Relaxed structures from a DFT study of randomly placed H atoms on C sites in WC (P-6m2); 11.8 per 100 lattice sites, or 24% of the C sites

They can include metastable forms, forms that only their symmetry keeps from distorting, and reference structures, such as a clean host or a free molecule. Many lattices were held, and may come from another functional. Learned potentials proposed many of the starting structures, and made any amorphous part.

A periodic cell (78 C, 24 H and 102 W atoms), relaxed in PBEsol with the lattice free:
204
Lattice="8.6407 -0.0187 -8.5256 5.7683 9.9654 5.7137 7.2183 -7.4536 8.527" pbc="T T T"
W 8.614 -0.013 -5.673
W 10.05 2.489 -5.681
C 11.499 -3.338 -4.251
C 7.168 -0.847 -4.265
C 10.054 -0.841 -4.262
C 8.619 1.685 -4.25
C 11.476 1.697 -4.272
H 10.448 4.414 -4.343
W 12.946 -2.497 -2.86
W 5.726 0.008 -2.854
W 11.485 0.008 -2.872
W 10.06 -2.501 -2.839
W 8.61 -0.016 -2.843
W 7.184 2.492 -2.81
W 10.038 2.514 -2.811
W 12.926 2.507 -2.845
W 11.476 4.988 -2.793
W 12.915 7.459 -2.81
C 8.615 -3.327 -1.399
C 11.513 -3.309 -1.414
C 14.384 -3.311 -1.411
C 7.163 -0.868 -1.42
C 4.273 -0.845 -1.43
C 10.077 -0.838 -1.429
H 13.16 -0.846 -1.398
C 5.74 1.647 -1.415
C 8.612 1.63 -1.424
C 11.499 1.636 -1.433
C 14.352 1.663 -1.423
C 7.173 4.138 -1.374
C 12.917 4.153 -1.389
C 11.437 6.655 -1.393
C 14.373 6.657 -1.404
C 12.931 9.112 -1.386
C 9.982 4.182 -1.341
H 8.88 6.354 -1.003
W 11.486 -4.992 0.017
W 14.379 -4.967 0.023
W 7.167 -2.525 0.008
W 10.062 -2.492 -0.002
W 12.937 -2.487 0.021
W 15.835 -2.507 0.008
W 2.834 0.009 -0.027
W 5.727 -0.015 -0.019
W 8.612 -0.02 -0.003
W 11.49 -0.002 -0.016
W 14.413 0.014 -0.014
W 4.307 2.499 -0.005
W 7.188 2.459 -0.015
W 10.056 2.455 -0.046
W 12.928 2.474 -0.024
W 15.796 2.501 -0.011
W 11.45 4.974 0.013
W 14.366 4.972 0.02
W 12.921 7.449 0.031
W 15.825 7.463 0.032
W 10.044 7.492 0.082
W 8.494 4.821 0.344
H 5.044 -1.745 1.304
C 12.943 -5.807 1.431
C 15.844 -5.817 1.445
C 8.594 -3.338 1.428
C 11.506 -3.317 1.419
C 17.303 -3.316 1.441
C 1.437 -0.804 1.423
C 7.15 -0.846 1.439
C 10.076 -0.789 1.424
C 12.935 -0.798 1.39
C 15.902 -0.827 1.377
H 4.064 -0.04 1.432
C 5.75 1.69 1.427
C 8.68 1.677 1.428
C 14.388 1.696 1.417
H 2.947 1.818 1.442
C 4.363 4.175 1.416
C 14.381 6.614 1.449
C 10.023 9.222 1.419
C 14.386 -3.296 1.454
H 11.036 3.783 1.501
H 13.257 4.146 1.531
C 15.816 4.131 1.454
C 11.489 6.585 1.472
H 17.329 1.618 1.639
H 11.746 1.662 1.634
H 8.822 6.521 1.558
H 8.679 3.846 2.014
W 14.468 -0.034 2.706
W 7.134 7.607 2.728
W 12.939 -7.446 2.85
W 11.513 -4.966 2.831
W 14.394 -4.962 2.838
W 4.315 -2.52 2.847
W 7.169 -2.521 2.848
W 10.046 -2.489 2.832
W 15.871 -2.486 2.83
W 12.926 -2.428 2.834
W 5.737 0.041 2.849
W 8.621 0.016 2.802
W 7.212 2.546 2.842
W 5.803 5.059 2.826
W 10.019 7.555 2.794
W 8.597 -5.021 2.858
W 2.85 0.035 2.869
W 11.529 0.037 2.864
W 17.292 -0.02 2.88
W 4.33 2.548 2.868
W 10.069 2.55 2.909
W 15.829 2.486 2.873
W 11.509 4.961 2.896
W 14.39 4.961 2.91
W 17.256 4.965 2.896
W 12.939 7.439 2.856
W 13.02 2.437 3
W 18.658 2.483 2.966
W 8.649 5.311 3.13
H 14.557 1.42 4.013
C 11.516 -3.299 4.245
C 15.854 -0.864 4.248
C 4.307 -0.816 4.245
C 10.04 -0.817 4.236
H 10.004 6.326 4.154
C 5.75 6.715 4.22
C 12.955 -5.765 4.271
H 10.275 -5.626 4.332
C 5.74 -3.338 4.264
C 8.612 -3.341 4.262
H 13.941 -1.938 4.32
H 7.23 -0.901 4.318
C 17.214 1.614 4.332
C 5.768 1.678 4.253
C 8.609 1.672 4.255
C 11.469 1.677 4.291
C 20.141 1.655 4.303
C 12.918 4.137 4.333
C 15.815 4.115 4.331
C 4.3 4.231 4.265
C 7.183 4.217 4.292
C 10.088 4.175 4.335
C 18.697 4.152 4.333
C 7.191 9.135 4.274
H 15.675 -3.526 4.423
H 18.747 -0.892 4.371
H 12.024 6.448 4.355
W 14.09 -0.079 5.296
W 9.938 7.453 5.636
W 10.069 -7.403 5.725
W 5.728 -4.983 5.712
W 8.596 -4.984 5.711
W 11.511 -4.954 5.697
W 12.914 -2.557 5.694
W 7.175 -2.504 5.677
W 10.053 -2.487 5.651
W 5.724 0.019 5.692
W 8.594 0.003 5.691
W 11.404 0.029 5.682
W 7.176 2.513 5.685
W 10.043 2.509 5.725
W 15.795 2.466 5.749
W 18.689 2.475 5.745
W 21.592 2.49 5.74
W 5.728 5.022 5.696
W 14.372 4.957 5.748
W 7.183 7.485 5.707
W 15.788 -2.407 5.829
W 17.132 0.006 5.787
W 12.894 2.497 5.758
W 8.623 4.959 5.788
W 11.507 5.021 5.776
H 14.293 1.325 6.542
C 12.847 -0.871 6.976
C 10.053 -5.759 7.128
C 11.463 -3.306 7.12
H 8.763 -3.159 7.052
C 10.028 -0.861 7.097
C 7.174 -0.849 7.09
C 8.604 1.674 7.121
C 11.482 1.682 7.147
C 7.148 4.166 7.139
C 8.642 6.657 7.144
C 7.181 -5.757 7.15
C 17.238 1.666 7.171
C 12.909 4.128 7.191
C 15.817 4.115 7.18
C 10.077 4.151 7.178
W 14.471 -0.06 8.047
W 11.541 -0.015 8.447
W 12.948 -2.45 8.468
W 8.645 0 8.484
W 10.031 2.476 8.544
W 8.625 -4.977 8.56
W 10.088 -2.471 8.552
W 12.945 2.442 8.608
W 15.757 2.425 8.559
W 11.501 4.94 8.627
W 8.618 4.981 8.587
H 14.399 1.299 9.36
C 13.074 -0.764 9.81
C 10.11 -0.753 9.927
C 10.048 4.105 10.013
C 12.946 4.097 10.01
H 11.086 1.794 10.097
W 10.147 -2.409 11.322
W 11.595 0.118 11.271
W 12.962 2.539 11.482

A periodic cell (78 C, 24 H and 102 W atoms), relaxed in PBEsol with the lattice free:
204
Lattice="-5.7933 10.0124 -2.9371 -5.6592 -0.0292 11.3777 10.0591 7.4269 5.7473" pbc="T T T"
W -5.783 10.012 -2.887
C -4.327 9.179 -1.472
W -4.314 7.488 -0.059
W -1.444 7.495 -0.066
W -5.764 9.986 -0.056
W -1.488 12.535 -0.115
W -2.875 4.992 -0.007
W -2.88 9.982 -0.034
W -1.407 2.464 0.069
H 1.288 9.029 0.99
C -7.207 9.101 1.334
H 0.028 11.259 1.336
C 0.069 1.65 1.447
C 1.465 4.147 1.418
C -1.413 4.166 1.404
C -2.863 6.662 1.382
C 0.096 6.707 1.36
C -4.316 9.128 1.362
C -1.362 9.17 1.363
C -2.839 11.661 1.367
H -5.485 6.528 1.508
H 1.579 13.995 1.678
W -1.381 7.51 2.746
W -1.353 12.548 2.729
W -2.853 4.986 2.823
W 0.021 5.007 2.825
W -4.284 7.485 2.785
W 1.501 7.522 2.849
W -5.74 9.984 2.769
W -2.847 9.968 2.769
W 4.236 12.485 2.843
W -1.406 2.491 2.86
W 1.486 2.484 2.874
W 2.871 5.003 2.859
W 4.342 7.56 2.925
W 0.023 10.016 2.856
W 2.881 10.024 2.92
W 2.826 14.913 2.949
W 1.458 12.505 3.009
H 1.205 14.35 4.119
C 4.354 4.162 4.243
C -5.72 6.665 4.211
C 0.009 6.67 4.227
C -4.277 9.133 4.195
C -1.435 9.106 4.208
C -7.177 9.155 4.189
H 6.646 11.051 4.232
H -2.783 11.228 4.21
C -5.709 11.662 4.171
C -1.465 14.174 4.151
C -2.866 1.643 4.264
C 0.038 1.661 4.28
C -4.28 4.131 4.261
C 1.449 4.146 4.266
C -1.421 4.164 4.256
C 2.9 6.666 4.262
C 5.793 6.703 4.264
C 1.433 9.159 4.266
C 4.386 9.215 4.307
C -0.046 11.678 4.296
C 4.294 14.084 4.323
C 2.846 16.601 4.258
H -2.925 6.457 4.397
C 2.866 11.664 4.355
H 7.358 8.954 4.525
W -5.743 4.988 5.639
W 5.774 5.015 5.625
W -7.178 7.497 5.623
W -4.305 7.474 5.648
W -2.851 9.915 5.61
W -8.618 9.986 5.61
W -5.719 10.008 5.606
W -0.027 9.978 5.643
W -4.323 12.549 5.602
W -1.606 12.516 5.564
W 2.746 14.886 5.625
W -0.083 14.993 5.6
W -4.275 2.47 5.688
W -1.397 2.478 5.693
W 1.5 2.498 5.691
W -2.854 4.942 5.689
W 0.017 4.992 5.676
W 2.897 4.999 5.68
W 7.227 7.397 5.749
W -1.431 7.455 5.669
W 1.45 7.491 5.671
W 4.335 7.501 5.706
W 2.892 9.978 5.72
W 5.785 9.973 5.765
W 4.272 12.48 5.77
W 1.362 12.417 5.879
H -2.969 11.589 6.776
H 1.188 14.366 6.932
C -5.749 6.632 7.045
C -10.062 9.153 7.039
C -7.172 9.159 7.031
C -4.293 9.171 7.04
C -5.701 11.687 7.037
C -2.84 1.653 7.115
C -1.419 4.137 7.111
C 1.466 4.158 7.107
H -4.501 4.25 7.065
C -2.875 6.618 7.075
C 5.748 6.617 7.12
C -0.002 6.671 7.083
C 2.887 6.657 7.112
C -1.419 9.134 7.07
C 4.329 9.129 7.15
C 1.407 9.166 7.083
C 5.75 11.613 7.148
C -1.494 14.154 7.052
C 7.204 9.077 7.164
C 2.869 11.632 7.183
H 0.197 11.724 7.35
W -4.326 7.481 8.431
W -8.596 9.988 8.441
W -5.726 10.007 8.438
W -1.406 12.492 8.448
W -4.276 2.451 8.549
W -1.391 2.481 8.526
W -5.743 4.97 8.495
W -2.849 4.974 8.517
W 0.025 5.007 8.531
W 2.884 5.001 8.526
W -7.17 7.476 8.463
W -1.439 7.471 8.501
W 1.425 7.505 8.475
W 4.305 7.462 8.536
W 2.854 9.939 8.522
W -2.837 9.979 8.486
W -0.023 9.958 8.509
W -4.269 12.526 8.483
W 0.001 14.942 8.451
W 2.891 14.907 8.548
W 1.421 17.412 8.507
W 7.198 7.418 8.604
W 5.779 9.923 8.569
W 1.456 12.432 8.637
W 4.334 12.391 8.608
H -3.042 6.613 9.751
C -4.286 9.136 9.846
H -0.113 11.459 9.844
C -5.72 1.61 9.945
C -4.286 4.134 9.911
C -1.395 4.162 9.947
C -8.57 6.594 9.905
C -5.732 6.606 9.876
C -0.007 6.676 9.942
C -7.157 9.147 9.867
C -1.428 9.126 9.928
C 1.433 9.147 9.941
C -5.744 11.668 9.864
C -2.823 11.681 9.902
H -0.941 13.61 9.889
C -4.289 14.184 9.926
C -0.015 16.58 9.937
C -2.82 1.641 9.96
H -6.889 3.852 10.022
C 1.492 4.185 9.989
C 5.721 6.625 10
C 2.879 11.552 10.006
C 1.413 14.116 9.953
H 4.431 9.08 10.061
H -8.536 11.456 10.075
H 3.03 6.557 10.258
H -1.892 15.37 10.305
W -4.228 7.446 11.177
W -5.706 9.969 11.242
W -4.249 2.484 11.343
W -1.372 2.489 11.343
W -2.826 4.94 11.337
W 1.466 7.493 11.322
W -2.908 9.988 11.303
W -0.016 9.953 11.347
W -4.317 12.475 11.299
W -5.656 4.984 11.37
W 0.036 5.018 11.37
W -1.425 7.541 11.39
W 2.895 9.912 11.405
W 1.456 12.443 11.411
W -1.462 12.461 11.402
W -0.029 14.924 11.39
W 2.927 4.99 11.487
W 4.322 7.41 11.479
W -3.06 14.932 11.609
H -2.931 6.589 12.423
C -1.412 4.143 12.772
C 0.008 6.705 12.779
C 1.414 9.117 12.758
H -1.481 9.201 12.839
C -2.957 11.597 12.812
C -0.034 11.609 12.761
C 2.891 11.58 12.835
C -1.456 14.111 12.829
C 1.44 14.102 12.788
C 4.353 9.081 12.854
W 1.482 7.488 14.14
W 0.017 5.029 14.163
W 2.909 9.877 14.223
W 0.056 9.982 14.18
W 1.404 12.414 14.182
W 0.026 14.914 14.239
W 4.338 7.398 14.277
H 2.795 6.858 15.406

A periodic cell (78 C, 24 H and 102 W atoms), relaxed in PBEsol with the lattice free:
204
Lattice="-7.1148 7.5511 5.6445 -10.1004 -7.4911 -3.0776 1.6373 -7.3814 11.3372" pbc="T T T"
H -9.583 -5.858 -1.539
H -11.608 -6.096 -1.352
W -10.002 -7.43 -0.359
W -8.606 -5.004 -0.106
W -5.715 -4.974 -0.075
W -7.211 -2.5 -0.113
W -4.302 -2.467 -0.089
W -11.766 -5.008 0.148
H -11.739 -6.822 0.883
H -9.89 -6.029 0.965
C -8.635 -8.224 1.172
C -7.151 -5.801 1.296
C -8.596 -3.314 1.323
C -5.724 -3.277 1.324
C -2.818 -3.269 1.325
C -4.325 -0.785 1.282
C -1.361 -0.792 1.313
C -11.489 -3.259 1.395
C -10.015 -0.82 1.357
H -7.074 -0.667 1.473
W -14.268 0.189 2.411
W -8.599 -9.917 2.515
W -9.989 -7.349 2.646
W -2.839 0.106 2.602
W -4.288 2.485 2.635
W -7.162 -7.446 2.684
W -5.691 -4.94 2.744
W -7.125 -2.458 2.749
W -4.248 -2.429 2.734
W -1.348 -2.427 2.742
W -8.539 0.016 2.733
W -7.144 2.53 2.701
W -8.533 -4.949 2.761
W -2.795 -4.931 2.758
W -11.337 -4.836 2.821
W -9.961 -2.425 2.753
W -12.735 -2.238 2.758
W -5.674 0.069 2.763
W -11.351 0.079 2.852
H -13.159 -0.522 3.717
H -8.594 -8.386 3.856
C -15.668 -0.642 3.901
C -9.945 -10.702 3.984
C -11.391 -8.228 3.973
C -12.868 -5.696 3.97
C -14.225 -3.149 3.971
H -4.615 4.283 4.033
H -0.977 -1.126 4.13
C -4.147 -0.711 4.135
C -14.295 1.75 4.05
C -5.607 1.823 4.149
H -7.355 -10.505 4.175
C -5.731 -8.306 4.155
C -9.968 -5.787 4.213
C -7.138 -5.795 4.17
C -4.236 -5.756 4.176
C -5.68 -3.257 4.158
C -11.359 -3.208 4.212
H -8.62 -3.171 4.153
C -2.759 -3.239 4.166
C -9.929 -0.784 4.224
C -7.088 -0.757 4.164
C -11.348 1.744 4.218
C -9.95 4.231 4.151
H -8.23 2.287 4.257
H -6.647 4.294 4.346
W -14.314 -4.848 5.314
W -15.693 -2.337 5.349
W -14.252 0.103 5.447
W -8.56 -9.811 5.53
W -7.109 -7.417 5.622
W -4.228 -7.424 5.564
W -8.565 -4.965 5.591
W -11.456 -4.915 5.632
W -5.694 -4.904 5.552
W -2.776 -4.911 5.578
W -12.814 -2.4 5.551
W -7.063 -2.417 5.57
W -4.189 -2.408 5.561
W -1.314 -2.401 5.613
W -11.333 0.096 5.632
W -8.497 0.055 5.602
W -5.618 0.115 5.551
W -2.712 0.163 5.562
W -9.911 2.603 5.595
W -6.978 2.662 5.595
W -4.1 2.678 5.568
W -8.509 5.075 5.562
W -5.495 5.17 5.586
W -10.122 -7.38 5.673
W -9.968 -2.441 5.68
H -13.146 -5.891 6.604
C -8.414 -13.153 6.789
H -11.432 -8.62 6.803
H -8.323 -3.297 6.848
C -14.31 -3.235 6.8
C -9.949 -10.74 6.875
C -7.075 -10.693 6.905
H -4.32 -5.878 6.91
C -12.822 -0.723 6.941
C -4.186 -0.74 6.925
C -5.578 1.785 6.946
C -8.595 -8.197 7.026
C -5.651 -8.211 7.002
C -2.756 -8.203 7.012
C -7.099 -5.723 7.021
C -1.315 -5.713 7.02
C -2.749 -3.26 6.996
C -5.635 -3.248 6.975
C -9.917 -0.777 7.041
C -7.056 -0.765 6.983
C -11.362 1.782 7
C -8.46 1.77 6.965
C -7.011 4.32 6.962
C -10.042 -5.697 7.098
C -11.432 -3.266 7.074
W -12.719 -7.397 7.893
W -14.212 -4.915 8.074
W -9.953 -12.415 8.279
W -7.003 -12.357 8.282
W -11.359 -9.931 8.278
W -12.962 -2.384 8.333
W -2.802 0.09 8.334
W -8.531 -9.901 8.389
W -5.623 -9.873 8.418
W -7.101 -7.398 8.406
W -4.196 -7.379 8.423
W -1.278 -7.369 8.416
W -5.609 -4.899 8.4
W -8.533 -4.818 8.396
W -7.058 -2.405 8.425
W -4.171 -2.412 8.379
W -1.286 -2.423 8.442
W -11.381 0.104 8.416
W -8.484 0.106 8.415
W -5.616 0.113 8.37
W -7.037 2.631 8.394
W -9.955 -7.329 8.508
W -2.699 -4.877 8.461
W 0.183 -4.878 8.451
W -10.028 -2.394 8.503
W -11.492 -4.823 8.65
H -11.583 -8.235 9.219
H -13.036 -5.959 9.237
H -8.984 -5.919 9.738
C -4.173 -0.746 9.749
C -9.957 -10.801 9.837
C -7.054 -10.756 9.804
C -5.634 -8.213 9.831
C -2.711 -8.192 9.829
C -4.179 -5.708 9.812
C -8.503 -3.237 9.843
C -5.6 -3.231 9.809
C -9.927 -0.718 9.847
C -7.032 -0.717 9.813
C -8.461 1.805 9.819
C -5.61 1.78 9.778
C -7.034 4.298 9.817
C -4.134 -10.679 9.864
C -8.543 -8.202 9.883
C -1.249 -5.706 9.872
C -2.701 -3.22 9.851
H -11.035 -6.295 10.208
H -11.127 -3.642 10.21
W -12.638 -7.432 10.713
W -14.202 -4.66 10.929
W -8.462 -9.901 11.244
W -7.054 -7.365 11.23
W -4.156 -7.375 11.222
W -1.221 -7.393 11.204
W -5.57 -4.86 11.238
W -2.726 -4.882 11.22
W -12.672 -2.359 11.245
W -7.015 -2.37 11.226
W -4.135 -2.368 11.207
W -5.563 0.14 11.196
W -8.45 0.154 11.242
W -7.003 2.649 11.24
W -11.428 -10.077 11.275
W -8.459 -4.878 11.268
W -9.87 -2.357 11.294
W -9.906 -7.393 11.428
W -11.477 -4.986 11.581
H -13.083 -5.961 11.871
H -11.6 -8.267 12.043
C -14.057 -8.114 12.324
C -6.969 -5.707 12.642
C -4.128 -5.724 12.615
C -5.55 -3.19 12.635
C -6.972 -0.663 12.632
C -4.097 -0.686 12.557
C -5.507 1.857 12.615
C -9.798 -5.694 12.723
C -11.28 -3.155 12.713
C -8.424 -3.187 12.671
C -2.696 -3.22 12.685
W -15.519 -7.307 13.753
W -6.962 -2.329 14.02
W -4.136 -2.308 14.02
W -5.469 0.196 14.023
W -8.337 -4.823 14.071
W -9.826 -2.311 14.088
W -11.166 -4.795 14.157
C -6.883 -0.678 15.449
